Relaxed point defects in CuRhO2 (R-3m)

Each is one defect in a periodic cell, named by the atoms that it adds and removes. Nearby atoms may have rearranged, and its site needn't be the most stable one. Unless it was free, the lattice is the bulk crystal's, which may come from another functional.

One Cu vacancy (Cu17O36Rh18, charge -1), loosely relaxed in r2SCAN:
71
Lattice="-3.0855 -7.1257 5.6745 -7.7138 -0.8907 -5.6745 0 -8.9071 -5.6745" pbc="T T T"
O -7.713 -9.796 -9.521
Rh -6.194 -10.677 -8.533
Rh -7.714 -8.04 -8.532
O -7.719 -11.574 -7.506
O -6.174 -8.91 -7.507
O -3.09 -8.906 -7.499
O -7.715 -6.225 -7.502
Cu -9.23 -14.17 -5.673
Cu -7.734 -11.582 -5.679
Cu -4.605 -11.584 -5.68
Cu -6.173 -8.913 -5.682
Cu -3.156 -8.896 -5.677
Cu -7.714 -6.195 -5.674
Cu -4.624 -6.24 -5.676
Cu -6.144 -3.623 -5.671
O -9.254 -14.246 -3.851
O -7.714 -11.578 -3.851
O -4.627 -11.578 -3.853
O -1.539 -11.586 -3.854
O -6.172 -8.906 -3.853
O -3.09 -8.903 -3.855
O -1.546 -6.234 -3.855
O -6.176 -14.245 -3.845
O -9.255 -8.904 -3.847
O -7.705 -6.23 -3.846
O -4.628 -6.237 -3.848
O -6.169 -3.569 -3.848
O -3.087 -3.561 -3.846
Rh -1.521 -9.785 -2.861
Rh -7.712 -15.14 -2.84
Rh -9.259 -12.469 -2.836
Rh -6.169 -12.469 -2.84
Rh -3.082 -12.467 -2.839
Rh -7.714 -9.797 -2.836
Rh -4.625 -9.798 -2.839
Rh -9.275 -7.138 -2.813
Rh -6.173 -7.126 -2.837
Rh -3.084 -7.126 -2.839
Rh -7.715 -4.456 -2.837
Rh -4.629 -4.454 -2.835
Rh -1.538 -4.454 -2.84
Rh -3.086 -1.782 -2.834
O -7.711 -13.36 -1.827
O -4.628 -13.353 -1.827
O -9.252 -10.69 -1.82
O -6.17 -10.685 -1.826
O -3.092 -10.693 -1.83
O -7.707 -8.02 -1.819
O -4.627 -8.018 -1.822
O -1.542 -8.018 -1.829
O -9.258 -5.336 -1.822
O -6.171 -5.346 -1.822
O -3.084 -5.345 -1.824
O -4.622 -2.678 -1.83
O -1.543 -2.678 -1.825
Cu -4.656 -13.301 -0.004
Cu -6.173 -10.678 0.002
Cu -3.083 -10.729 -0.001
Cu -7.639 -8.026 0.004
Cu -4.633 -8.011 0.007
Cu -1.542 -8.014 -0.001
Cu -6.197 -5.339 0.005
Cu -3.062 -5.343 0.004
Cu -1.566 -2.751 -0.002
O -3.082 -10.698 1.826
O -7.707 -8.016 1.826
O -4.624 -8.014 1.832
O -3.079 -5.35 1.83
Rh -3.083 -8.883 2.857
Rh -4.605 -6.247 2.859
O -3.085 -7.127 3.846

One Rh vacancy (Cu18O36Rh17, charge -3), loosely relaxed in r2SCAN:
71
Lattice="-3.0855 -7.1257 5.6745 -7.7138 -0.8907 -5.6745 0 -8.9071 -5.6745" pbc="T T T"
O -7.716 -9.789 -9.511
Rh -6.172 -10.688 -8.512
Rh -7.707 -8.007 -8.491
O -7.712 -11.595 -7.492
O -6.157 -8.908 -7.487
O -3.08 -8.912 -7.502
O -7.721 -6.225 -7.492
Cu -9.182 -14.249 -5.667
Cu -7.714 -11.782 -5.666
Cu -4.629 -11.583 -5.685
Cu -3.107 -8.871 -5.673
Cu -6 -8.838 -5.665
Cu -4.605 -6.27 -5.683
Cu -7.745 -6.194 -5.671
Cu -6.361 -3.645 -5.682
O -6.173 -14.255 -3.85
O -7.713 -11.691 -3.884
O -4.624 -11.578 -3.862
O -9.35 -8.852 -3.881
O -6.073 -8.862 -3.885
O -4.621 -6.244 -3.862
O -6.186 -3.565 -3.859
O -3.073 -3.568 -3.861
O -9.249 -14.254 -3.835
O -1.542 -11.573 -3.847
O -3.074 -8.901 -3.85
O -7.721 -6.242 -3.85
O -1.528 -6.238 -3.842
Rh -4.634 -4.465 -2.858
Rh -3.076 -1.78 -2.854
Rh -7.709 -15.136 -2.835
Rh -3.084 -12.476 -2.84
Rh -9.237 -12.435 -2.831
Rh -6.183 -12.439 -2.841
Rh -4.659 -9.803 -2.838
Rh -1.549 -9.798 -2.823
Rh -9.242 -7.154 -2.835
Rh -6.189 -7.159 -2.844
Rh -3.087 -7.13 -2.844
Rh -7.716 -4.461 -2.837
Rh -1.536 -4.447 -2.835
O -7.704 -13.353 -1.827
O -4.615 -13.354 -1.823
O -9.356 -10.735 -1.787
O -6.072 -10.744 -1.79
O -3.081 -10.705 -1.822
O -4.628 -8.016 -1.833
O -1.553 -8.009 -1.812
O -7.714 -7.905 -1.791
O -9.255 -5.341 -1.822
O -6.176 -5.343 -1.836
O -3.092 -5.34 -1.837
O -4.624 -2.679 -1.841
O -1.551 -2.678 -1.826
Cu -3.085 -16.02 0.007
Cu -4.606 -13.323 0.003
Cu -5.994 -10.79 -0.008
Cu -3.097 -10.734 0.004
Cu -4.59 -7.977 -0.007
Cu -1.707 -7.915 0.013
Cu -7.72 -7.813 -0.009
Cu -3.076 -5.386 -0.007
Cu -6.249 -5.344 -0.004
Cu -1.497 -2.704 0
O -3.079 -10.688 1.829
O -7.718 -8.001 1.818
O -4.628 -7.999 1.818
O -3.092 -5.35 1.818
Rh -3.054 -8.904 2.836
Rh -4.626 -6.228 2.836
O -3.088 -7.125 3.857

One Rh vacancy (Cu18O36Rh17, charge -2, atomic moments summing to 1 μB), relaxed in r2SCAN:
71
Lattice="-3.0855 -7.1257 5.6745 -7.7138 -0.8907 -5.6745 0 -8.9071 -5.6745" pbc="T T T"
Cu -7.712 -9.796 -11.34
O -7.716 -9.792 -9.511
Rh -6.172 -10.688 -8.511
Rh -7.706 -8.008 -8.497
O -7.714 -11.595 -7.497
O -6.16 -8.908 -7.489
O -3.079 -8.91 -7.501
O -7.718 -6.222 -7.497
Cu -9.196 -14.254 -5.673
Cu -7.713 -11.786 -5.673
Cu -4.629 -11.575 -5.686
Cu -3.104 -8.875 -5.673
Cu -5.998 -8.831 -5.669
Cu -4.609 -6.268 -5.68
Cu -7.74 -6.199 -5.675
Cu -6.362 -3.651 -5.679
O -7.711 -11.735 -3.888
O -4.627 -11.574 -3.862
O -9.383 -8.834 -3.885
O -6.043 -8.839 -3.886
O -7.721 -6.245 -3.853
O -4.624 -6.247 -3.858
O -6.184 -3.565 -3.858
O -3.078 -3.567 -3.857
O -9.246 -14.252 -3.84
O -6.171 -14.248 -3.845
O -1.543 -11.573 -3.848
O -3.079 -8.898 -3.848
O -1.531 -6.238 -3.844
Rh -4.635 -4.463 -2.853
Rh -7.71 -15.136 -2.833
Rh -3.085 -12.476 -2.843
Rh -9.237 -12.439 -2.835
Rh -6.184 -12.435 -2.84
Rh -4.655 -9.8 -2.838
Rh -1.55 -9.797 -2.826
Rh -9.241 -7.16 -2.836
Rh -6.189 -7.156 -2.84
Rh -3.086 -7.128 -2.842
Rh -7.716 -4.46 -2.84
Rh -1.537 -4.448 -2.838
Rh -3.075 -1.78 -2.849
O -7.704 -13.351 -1.825
O -4.62 -13.35 -1.826
O -9.384 -10.758 -1.787
O -6.039 -10.763 -1.787
O -3.085 -10.705 -1.825
O -4.629 -8.014 -1.828
O -1.549 -8.009 -1.817
O -7.715 -7.861 -1.786
O -9.256 -5.347 -1.829
O -6.179 -5.346 -1.833
O -3.09 -5.339 -1.836
O -4.624 -2.677 -1.84
O -1.546 -2.68 -1.828
Cu -4.61 -13.331 0.002
Cu -6.005 -10.785 -0.002
Cu -3.096 -10.73 0
Cu -4.59 -7.983 -0.003
Cu -1.701 -7.917 0.005
Cu -7.722 -7.81 0
Cu -3.069 -5.377 -0.006
Cu -6.237 -5.341 -0.001
Cu -1.502 -2.698 -0.001
O -3.078 -10.689 1.824
O -7.716 -8.002 1.824
O -4.623 -8 1.822
O -3.086 -5.353 1.821
Rh -3.056 -8.906 2.836
Rh -4.624 -6.228 2.838
O -3.085 -7.13 3.859

One interstitial O atom (Cu18O37Rh18, charge -2), loosely relaxed in r2SCAN:
73
Lattice="-3.0855 -7.1257 5.6745 -7.7138 -0.8907 -5.6745 0 -8.9071 -5.6745" pbc="T T T"
O -7.685 -9.781 -9.519
Rh -6.168 -10.69 -8.498
Rh -7.708 -8.011 -8.5
O -7.727 -11.578 -7.507
O -6.171 -8.909 -7.489
O -3.097 -8.921 -7.472
O -7.73 -6.241 -7.473
Cu -9.307 -14.125 -5.659
Cu -7.885 -11.608 -5.678
Cu -4.607 -11.513 -5.657
Cu -6.154 -8.942 -5.669
Cu -3.136 -8.935 -5.656
Cu -7.781 -6.244 -5.657
Cu -4.556 -6.134 -5.659
Cu -6.059 -3.557 -5.652
O -1.527 -11.576 -3.87
O -6.148 -14.282 -3.824
O -9.248 -14.237 -3.821
O -7.741 -11.605 -3.848
O -4.622 -11.541 -3.842
O -9.276 -8.9 -3.849
O -6.15 -8.929 -3.849
O -3.11 -8.913 -3.84
O -7.748 -6.238 -3.843
O -4.632 -6.207 -3.834
O -1.521 -6.226 -3.843
O -6.16 -3.573 -3.818
O -3.158 -3.604 -3.784
Rh -3.077 -12.462 -2.856
Rh -7.721 -9.811 -2.857
Rh -1.538 -9.798 -2.861
Rh -6.179 -7.129 -2.854
Rh -7.704 -15.147 -2.823
Rh -9.242 -12.477 -2.776
Rh -6.167 -12.465 -2.849
Rh -4.628 -9.795 -2.783
Rh -9.268 -7.132 -2.822
Rh -3.09 -7.118 -2.848
Rh -7.724 -4.46 -2.828
Rh -4.644 -4.465 -2.771
Rh -1.542 -4.453 -2.833
Rh -3.088 -1.786 -2.832
O -6.234 -10.717 -1.856
O -3.014 -10.717 -1.862
O -4.637 -7.942 -1.856
O -7.661 -13.379 -1.806
O -4.614 -13.306 -1.815
O -9.249 -10.673 -1.808
O -7.711 -8.034 -1.835
O -1.548 -8.022 -1.836
O -6.219 -5.384 -1.801
O -3.075 -5.36 -1.808
O -9.273 -5.339 -1.822
O -4.632 -2.663 -1.796
O -1.547 -2.673 -1.824
Cu -4.593 -13.275 0.01
Cu -2.959 -10.758 0.012
Cu -6.254 -10.746 0.02
Cu -10.743 -8.02 0.015
Cu -7.715 -8.042 -0.003
Cu -1.578 -8.019 -0.003
Cu -4.64 -7.898 0.016
Cu -6.133 -5.488 0.023
Cu -3.129 -5.464 0.019
Cu -1.539 -2.665 -0.009
O -4.607 -9.797 0.06
O -7.716 -8.023 1.83
O -3.102 -5.374 1.849
O -3.01 -10.733 1.888
O -4.637 -7.94 1.889
Rh -3.088 -8.913 2.839
Rh -4.627 -6.227 2.904
O -3.076 -7.141 3.877

One interstitial O atom (Cu18O37Rh18, charge -1, atomic moments summing to 1 μB), loosely relaxed in r2SCAN:
73
Lattice="-3.0855 -7.1257 5.6745 -7.7138 -0.8907 -5.6745 0 -8.9071 -5.6745" pbc="T T T"
O -7.693 -9.784 -9.516
Rh -6.172 -10.689 -8.495
Rh -7.711 -8.012 -8.499
O -7.729 -11.58 -7.496
O -6.171 -8.906 -7.492
O -3.104 -8.916 -7.477
O -7.725 -6.239 -7.476
Cu -9.292 -14.167 -5.658
Cu -7.835 -11.602 -5.673
Cu -4.602 -11.506 -5.658
Cu -6.148 -8.937 -5.672
Cu -3.136 -8.941 -5.657
Cu -7.775 -6.233 -5.658
Cu -4.57 -6.149 -5.662
Cu -6.078 -3.557 -5.654
Cu -7.676 -0.904 -5.659
O -1.528 -11.578 -3.858
O -6.155 -8.924 -3.85
O -6.152 -14.277 -3.828
O -9.253 -14.237 -3.826
O -7.742 -11.597 -3.849
O -4.622 -11.549 -3.84
O -9.28 -8.893 -3.847
O -3.102 -8.913 -3.838
O -7.75 -6.232 -3.841
O -4.631 -6.207 -3.837
O -1.524 -6.226 -3.841
O -6.165 -3.571 -3.819
O -3.152 -3.598 -3.787
Rh -3.08 -12.466 -2.852
Rh -7.723 -9.803 -2.856
Rh -1.537 -9.796 -2.852
Rh -6.181 -7.125 -2.856
Rh -7.707 -15.145 -2.827
Rh -9.243 -12.477 -2.783
Rh -6.169 -12.465 -2.85
Rh -4.63 -9.793 -2.797
Rh -9.269 -7.13 -2.818
Rh -3.091 -7.119 -2.846
Rh -7.723 -4.459 -2.825
Rh -4.645 -4.461 -2.779
Rh -1.544 -4.452 -2.828
Rh -3.09 -1.786 -2.829
O -6.231 -10.708 -1.857
O -3.023 -10.718 -1.86
O -4.645 -7.951 -1.859
O -7.669 -13.372 -1.81
O -4.623 -13.31 -1.814
O -9.249 -10.675 -1.81
O -7.71 -8.029 -1.832
O -1.549 -8.016 -1.831
O -6.212 -5.381 -1.804
O -3.08 -5.359 -1.81
O -9.272 -5.335 -1.815
O -4.634 -2.662 -1.799
O -1.549 -2.672 -1.818
Cu -4.603 -13.297 0.01
Cu -2.943 -10.774 0.015
Cu -6.242 -10.735 0.016
Cu -7.723 -8.041 0
Cu -1.569 -7.983 -0.001
Cu -4.635 -7.921 0.013
Cu -6.138 -5.48 0.019
Cu -3.115 -5.448 0.017
Cu -1.537 -2.667 0
O -4.554 -9.834 0.054
O -7.722 -8.023 1.833
O -3.103 -5.372 1.847
O -3.019 -10.73 1.89
O -4.639 -7.947 1.886
Rh -3.093 -8.91 2.843
Rh -4.631 -6.228 2.897
O -3.082 -7.139 3.875

One interstitial Cu atom (Cu19O36Rh18, charge +1), loosely relaxed in r2SCAN:
73
Lattice="-3.0855 -7.1257 5.6745 -7.7138 -0.8907 -5.6745 0 -8.9071 -5.6745" pbc="T T T"
O -7.701 -9.793 -9.518
Rh -6.171 -10.688 -8.503
Rh -7.707 -8.02 -8.503
O -7.721 -11.581 -7.501
O -6.166 -8.911 -7.492
O -3.088 -8.915 -7.489
O -7.718 -6.237 -7.491
Cu -9.27 -14.222 -5.668
Cu -7.764 -11.585 -5.674
Cu -4.606 -11.522 -5.662
Cu -6.144 -8.938 -5.667
Cu -3.113 -8.95 -5.662
Cu -7.748 -6.22 -5.667
Cu -4.624 -6.198 -5.669
Cu -6.166 -3.569 -5.667
Cu -7.701 -0.911 -5.665
O -1.531 -11.582 -3.855
O -3.119 -3.583 -3.862
O -9.249 -14.253 -3.836
O -6.161 -14.265 -3.842
O -7.725 -11.589 -3.849
O -4.625 -11.554 -3.836
O -9.263 -8.895 -3.849
O -6.157 -8.92 -3.838
O -3.102 -8.917 -3.835
O -7.732 -6.233 -3.845
O -4.633 -6.222 -3.845
O -1.525 -6.238 -3.848
O -6.174 -3.566 -3.835
Rh -3.084 -7.123 -2.85
Rh -7.709 -15.148 -2.83
Rh -9.246 -12.48 -2.816
Rh -6.17 -12.472 -2.849
Rh -3.08 -12.468 -2.85
Rh -7.72 -9.8 -2.849
Rh -4.629 -9.796 -2.805
Rh -1.538 -9.799 -2.849
Rh -9.26 -7.127 -2.828
Rh -6.179 -7.123 -2.849
Rh -7.721 -4.456 -2.832
Rh -4.643 -4.46 -2.813
Rh -1.54 -4.477 -2.819
Rh -3.103 -1.775 -2.817
O -7.698 -13.366 -1.82
O -4.625 -13.337 -1.823
O -9.257 -10.688 -1.823
O -6.221 -10.716 -1.837
O -3.04 -10.713 -1.837
O -7.711 -8.024 -1.83
O -4.629 -7.959 -1.836
O -1.548 -8.018 -1.832
O -6.186 -5.358 -1.818
O -9.264 -5.34 -1.824
O -3.084 -5.349 -1.823
O -4.627 -2.669 -1.814
O -1.543 -2.676 -1.829
Cu -4.605 -13.34 0.002
Cu -6.545 -10.895 -0.034
Cu -2.73 -10.91 -0.034
Cu -7.716 -8.035 -0.002
Cu -1.557 -7.995 -0.003
Cu -4.615 -7.595 -0.031
Cu -6.155 -5.391 0.006
Cu -3.08 -5.374 0.007
Cu -1.528 -2.683 -0.004
Cu -4.64 -9.798 0.626
O -3.055 -10.709 1.814
O -7.718 -8.019 1.83
O -4.625 -7.979 1.818
O -3.089 -5.354 1.835
Rh -3.07 -8.898 2.856
Rh -4.626 -6.224 2.866
O -3.084 -7.133 3.862

One interstitial Rh atom (Cu18O36Rh19, charge +3, atomic moments summing to 2.1 μB), loosely relaxed in r2SCAN:
73
Lattice="-3.0855 -7.1257 5.6745 -7.7138 -0.8907 -5.6745 0 -8.9071 -5.6745" pbc="T T T"
O -7.716 -9.79 -9.506
Rh -6.168 -10.681 -8.509
Rh -7.644 -8.039 -8.453
O -7.689 -11.577 -7.484
O -6.113 -8.932 -7.471
O -3 -8.934 -7.468
O -7.579 -6.27 -7.43
Cu -7.651 -11.557 -5.663
Cu -4.615 -11.599 -5.684
Cu -6.163 -8.959 -5.659
Cu -9.246 -8.922 -5.663
Cu -0.006 -8.913 -5.669
Cu -4.558 -6.208 -5.656
Cu -6.266 -3.571 -5.676
Cu -9.232 -14.313 -5.644
Cu -2.968 -8.916 -5.647
Cu -7.655 -6.206 -5.623
O -3.535 -3.258 -4.105
O -4.595 -11.581 -3.856
O -1.468 -6.348 -3.852
O -9.19 -14.28 -3.806
O -6.135 -14.254 -3.82
O -7.67 -11.581 -3.839
O -1.512 -11.583 -3.831
O -9.264 -8.908 -3.842
O -6.16 -8.899 -3.845
O -3.041 -8.914 -3.825
O -7.705 -6.222 -3.81
O -4.626 -6.245 -3.836
O -6.228 -3.559 -3.844
Rh -7.711 -9.788 -2.87
Rh -4.603 -9.794 -2.851
Rh -4.667 -4.42 -2.867
Rh -3.094 -1.779 -2.863
Rh -7.654 -15.145 -2.785
Rh -9.188 -12.485 -2.812
Rh -6.124 -12.474 -2.832
Rh -3.061 -12.478 -2.841
Rh -1.523 -9.806 -2.81
Rh -9.254 -7.122 -2.837
Rh -6.163 -7.127 -2.828
Rh -3.068 -7.144 -2.822
Rh -7.707 -4.461 -2.796
Rh -1.446 -4.514 -2.743
O -6.154 -10.657 -1.9
O -3.083 -5.318 -1.864
O -4.569 -13.41 -1.838
O -7.638 -13.345 -1.799
O -9.251 -10.694 -1.829
O -3.09 -10.707 -1.812
O -7.721 -7.994 -1.82
O -4.615 -8.013 -1.832
O -1.523 -8.02 -1.809
O -9.257 -5.362 -1.799
O -6.126 -5.364 -1.796
O -4.637 -2.664 -1.841
O -1.555 -2.709 -1.848
Cu -6.804 -10.068 -0.287
Cu -4.364 -13.747 -0.036
Cu -3.125 -10.77 0.024
Cu -4.61 -8.001 -0.009
Cu -7.768 -7.847 0.008
Cu -6.123 -5.358 0.027
Cu -3.078 -5.312 -0.027
Cu -1.528 -2.706 0.003
Rh -5.5 -11.758 0.706
O -7.711 -7.96 1.842
O -4.62 -8.043 1.811
O -3.061 -5.34 1.802
O -3.024 -10.734 1.862
Rh -3.078 -8.928 2.831
Rh -4.588 -6.258 2.819
O -3.067 -7.151 3.844

One interstitial Rh atom (Cu18O36Rh19, charge +1, atomic moments summing to 2 μB), loosely relaxed in r2SCAN:
73
Lattice="-3.0855 -7.1257 5.6745 -7.7138 -0.8907 -5.6745 0 -8.9071 -5.6745" pbc="T T T"
O -7.674 -9.781 -9.465
Rh -6.128 -10.682 -8.48
Rh -7.68 -8.012 -8.445
O -9.253 -14.218 -7.474
O -7.679 -11.571 -7.484
O -6.125 -8.899 -7.45
O -7.688 -6.192 -7.45
O -3.069 -8.758 -7.395
Cu -7.689 -11.578 -5.665
Cu -4.555 -11.564 -5.7
Cu -6.186 -3.564 -5.655
Cu -10.753 -16.878 -5.62
Cu -9.286 -14.246 -5.647
Cu -6.122 -8.871 -5.626
Cu -3.092 -8.807 -5.597
Cu -4.781 -6.422 -5.638
Cu -7.669 -6.203 -5.626
O -3.12 -4.141 -4.081
O -1.512 -11.558 -3.852
O -4.611 -11.547 -3.857
O -9.255 -14.246 -3.82
O -6.141 -14.229 -3.809
O -7.709 -11.564 -3.845
O -9.257 -8.872 -3.808
O -6.165 -8.883 -3.798
O -3.066 -8.917 -3.791
O -4.665 -6.306 -3.803
O -1.484 -6.292 -3.812
O -7.697 -6.23 -3.8
O -6.149 -3.565 -3.829
Rh -6.158 -12.442 -2.861
Rh -7.699 -15.094 -2.794
Rh -9.253 -12.45 -2.827
Rh -3.06 -12.433 -2.834
Rh -7.718 -9.785 -2.818
Rh -4.617 -9.785 -2.807
Rh -1.513 -9.791 -2.805
Rh -9.248 -7.1 -2.795
Rh -6.18 -7.121 -2.763
Rh -3.065 -7.146 -2.811
Rh -4.62 -4.507 -2.836
Rh -1.536 -4.501 -2.844
Rh -7.7 -4.438 -2.812
Rh -3.038 -1.665 -2.806
O -4.536 -2.688 -1.872
O -1.557 -2.683 -1.853
O -7.73 -13.331 -1.795
O -4.591 -13.286 -1.794
O -9.256 -10.684 -1.808
O -6.182 -10.675 -1.838
O -3.074 -10.671 -1.808
O -7.733 -8.024 -1.773
O -4.604 -7.986 -1.779
O -1.525 -8.014 -1.781
O -3.072 -5.372 -1.813
O -6.181 -5.312 -1.766
Cu -6.333 -11.736 -0.269
Cu -4.499 -13.433 0.032
Cu -3.134 -10.652 0.02
Cu -1.564 -7.979 0.041
Cu -4.396 -7.69 0.026
Cu -3.061 -5.351 0.017
Cu -6.148 -5.303 0.046
Cu -1.533 -2.686 -0.012
Cu -7.742 -8.005 0.052
Rh -5.79 -9.599 0.6
O -3.085 -10.669 1.845
O -3.058 -5.32 1.847
O -7.704 -7.947 1.879
O -4.55 -7.874 1.875
Rh -3.072 -8.881 2.874
Rh -4.596 -6.157 2.91
O -3.062 -7.094 3.902

One interstitial Rh atom (Cu18O36Rh19, charge +4, atomic moments summing to 1 μB), loosely relaxed in r2SCAN:
73
Lattice="-3.0855 -7.1257 5.6745 -7.7138 -0.8907 -5.6745 0 -8.9071 -5.6745" pbc="T T T"
O -7.715 -9.816 -9.514
Rh -6.166 -10.675 -8.505
Rh -7.678 -8.04 -8.536
O -7.702 -11.574 -7.495
O -6.154 -8.883 -7.494
O -3.046 -8.918 -7.502
O -7.539 -6.332 -7.447
Cu -9.209 -14.248 -5.674
Cu -7.707 -11.58 -5.682
Cu -4.597 -11.537 -5.688
Cu -6.172 -8.886 -5.674
Cu -3.028 -8.944 -5.669
Cu -4.559 -6.205 -5.688
Cu -6.162 -3.508 -5.678
Cu -7.705 -0.928 -5.677
Cu -7.565 -6.334 -5.63
O -1.482 -6.625 -4.081
O -3.393 -3.338 -4.078
O -6.146 -14.258 -3.855
O -7.716 -11.559 -3.866
O -4.592 -11.543 -3.863
O -9.272 -8.888 -3.856
O -6.145 -8.884 -3.855
O -4.639 -6.231 -3.859
O -9.216 -14.256 -3.848
O -1.516 -11.558 -3.81
O -3.056 -8.907 -3.835
O -7.693 -6.226 -3.825
O -6.174 -3.543 -3.848
Rh -6.15 -12.455 -2.89
Rh -7.717 -9.768 -2.887
Rh -3.071 -7.143 -2.86
Rh -4.647 -4.421 -2.861
Rh -3.095 -1.755 -2.873
Rh -7.682 -15.136 -2.832
Rh -9.203 -12.48 -2.82
Rh -3.065 -12.447 -2.837
Rh -4.603 -9.778 -2.839
Rh -1.534 -9.794 -2.799
Rh -9.244 -7.104 -2.839
Rh -6.156 -7.116 -2.833
Rh -7.696 -4.444 -2.82
Rh -1.467 -4.448 -2.344
O -4.61 -13.36 -1.931
O -6.176 -10.654 -1.941
O -7.637 -13.345 -1.841
O -9.237 -10.677 -1.83
O -3.104 -10.693 -1.765
O -7.712 -8.002 -1.838
O -4.596 -7.972 -1.823
O -1.535 -7.994 -1.832
O -3.155 -5.381 -1.774
O -9.24 -5.333 -1.821
O -6.13 -5.339 -1.821
O -4.618 -2.654 -1.844
O -1.562 -2.512 -1.776
Cu -4.472 -13.901 -0.219
Cu -6.559 -10.301 -0.219
Cu -7.742 -7.991 -0.013
Cu -1.553 -7.981 -0.005
Cu -4.585 -7.939 -0.001
Cu -6.123 -5.353 -0.001
Cu -3.177 -5.406 0.034
Cu -1.567 -2.526 0.047
Cu -3.201 -10.783 0.109
Rh -5.326 -11.993 1.076
O -7.724 -7.991 1.82
O -4.608 -8.016 1.819
O -3.063 -5.319 1.833
O -3.105 -10.725 1.97
Rh -3.077 -8.885 2.848
Rh -4.602 -6.236 2.805
O -3.057 -7.112 3.84

One interstitial Rh atom (Cu18O36Rh19, charge +2, atomic moments summing to 1 μB), loosely relaxed in r2SCAN:
73
Lattice="-3.0855 -7.1257 5.6745 -7.7138 -0.8907 -5.6745 0 -8.9071 -5.6745" pbc="T T T"
O -7.713 -9.795 -9.509
Rh -6.167 -10.685 -8.511
Rh -7.645 -8.047 -8.454
O -7.688 -11.579 -7.484
O -6.111 -8.938 -7.47
O -3.002 -8.936 -7.467
O -7.585 -6.28 -7.429
Cu -7.653 -11.561 -5.663
Cu -4.616 -11.599 -5.683
Cu -6.165 -8.961 -5.657
Cu -9.244 -8.928 -5.664
Cu -0.011 -8.914 -5.669
Cu -4.564 -6.208 -5.654
Cu -6.276 -3.578 -5.675
Cu -9.235 -14.315 -5.643
Cu -2.971 -8.913 -5.646
Cu -7.663 -6.213 -5.623
O -3.529 -3.263 -4.108
O -4.595 -11.583 -3.854
O -9.193 -14.281 -3.806
O -6.137 -14.254 -3.821
O -7.674 -11.583 -3.838
O -1.514 -11.585 -3.835
O -9.266 -8.911 -3.843
O -6.159 -8.902 -3.843
O -3.044 -8.915 -3.824
O -1.459 -6.339 -3.842
O -7.705 -6.225 -3.809
O -4.617 -6.245 -3.835
O -6.225 -3.565 -3.844
Rh -7.712 -9.79 -2.87
Rh -4.658 -4.423 -2.866
Rh -3.097 -1.779 -2.865
Rh -7.656 -15.147 -2.785
Rh -9.191 -12.49 -2.809
Rh -6.128 -12.474 -2.83
Rh -3.061 -12.479 -2.839
Rh -4.604 -9.797 -2.847
Rh -1.523 -9.808 -2.813
Rh -9.255 -7.126 -2.836
Rh -6.158 -7.125 -2.829
Rh -3.061 -7.141 -2.821
Rh -7.707 -4.462 -2.796
Rh -1.448 -4.51 -2.756
O -6.158 -10.659 -1.887
O -3.08 -5.318 -1.857
O -1.557 -2.711 -1.851
O -4.57 -13.406 -1.831
O -7.642 -13.349 -1.796
O -9.253 -10.697 -1.828
O -3.085 -10.707 -1.811
O -7.718 -7.993 -1.821
O -4.612 -8.015 -1.832
O -1.517 -8.027 -1.808
O -9.257 -5.365 -1.797
O -6.125 -5.364 -1.796
O -4.635 -2.665 -1.84
Cu -6.848 -10.054 -0.288
Cu -4.375 -13.739 -0.026
Cu -3.095 -10.75 0.025
Cu -4.605 -8.002 -0.008
Cu -7.772 -7.833 0.007
Cu -6.12 -5.365 0.027
Cu -3.075 -5.31 -0.022
Cu -1.528 -2.706 -0.001
Rh -5.455 -11.698 0.653
O -7.713 -7.962 1.84
O -4.62 -8.04 1.812
O -3.063 -5.34 1.806
O -3.017 -10.73 1.86
Rh -3.078 -8.928 2.832
Rh -4.592 -6.255 2.823
O -3.073 -7.151 3.845

O in place of one Cu atom (Cu17O37Rh18, charge +1, atomic moments summing to 2 μB), loosely relaxed in r2SCAN:
72
Lattice="-3.0855 -7.1257 5.6745 -7.7138 -0.8907 -5.6745 0 -8.9071 -5.6745" pbc="T T T"
O -7.716 -9.794 -9.348
Rh -6.181 -10.685 -8.513
Rh -7.716 -8.019 -8.52
O -7.72 -11.591 -7.499
O -6.167 -8.895 -7.499
O -3.103 -8.92 -7.497
O -7.726 -6.236 -7.499
Cu -9.243 -14.18 -5.677
Cu -7.727 -11.613 -5.673
Cu -4.635 -11.586 -5.683
Cu -9.232 -8.856 -5.677
Cu -6.169 -8.903 -5.674
Cu -3.136 -8.906 -5.67
Cu -4.609 -6.269 -5.687
Cu -7.758 -6.228 -5.67
Cu -6.286 -3.424 -5.705
O -9.253 -14.264 -3.853
O -4.624 -11.583 -3.859
O -1.525 -11.555 -3.864
O -9.237 -8.903 -3.855
O -4.635 -6.239 -3.861
O -1.549 -6.246 -3.856
O -3.087 -3.568 -3.856
O -6.191 -3.542 -3.864
O -6.142 -14.267 -3.848
O -7.718 -11.597 -3.847
O -6.168 -8.917 -3.849
O -3.082 -8.905 -3.847
O -7.743 -6.244 -3.841
Rh -3.079 -12.478 -2.861
Rh -4.641 -4.455 -2.856
Rh -7.708 -15.149 -2.845
Rh -9.261 -12.49 -2.837
Rh -6.163 -12.479 -2.845
Rh -7.709 -9.809 -2.842
Rh -4.628 -9.805 -2.842
Rh -1.543 -9.791 -2.838
Rh -9.252 -7.145 -2.804
Rh -6.179 -7.134 -2.849
Rh -3.096 -7.124 -2.842
Rh -7.719 -4.457 -2.844
Rh -1.551 -4.47 -2.842
Rh -3.093 -1.792 -2.839
O -9.275 -10.693 -1.866
O -1.525 -2.675 -1.867
O -7.706 -13.372 -1.837
O -4.614 -13.36 -1.836
O -6.169 -10.701 -1.836
O -3.092 -10.711 -1.845
O -7.699 -8.034 -1.823
O -4.639 -8.015 -1.84
O -1.552 -8.001 -1.824
O -6.177 -5.351 -1.84
O -9.26 -5.339 -1.827
O -3.106 -5.344 -1.828
O -4.634 -2.687 -1.834
Cu -4.636 -13.299 -0.009
Cu -3.098 -10.802 -0.023
Cu -6.152 -10.7 -0.009
Cu -7.662 -8.044 0.002
Cu -4.686 -7.987 -0.013
Cu -6.152 -5.372 -0.009
Cu -3.089 -5.388 0.005
Cu -1.424 -2.526 -0.03
O -3.091 -10.744 1.8
O -7.721 -8.028 1.828
O -4.653 -8.019 1.812
O -3.079 -5.38 1.838
Rh -3.087 -8.942 2.769
Rh -4.63 -6.259 2.861
O -3.091 -7.251 3.822
O -3.109 -7.599 5.238
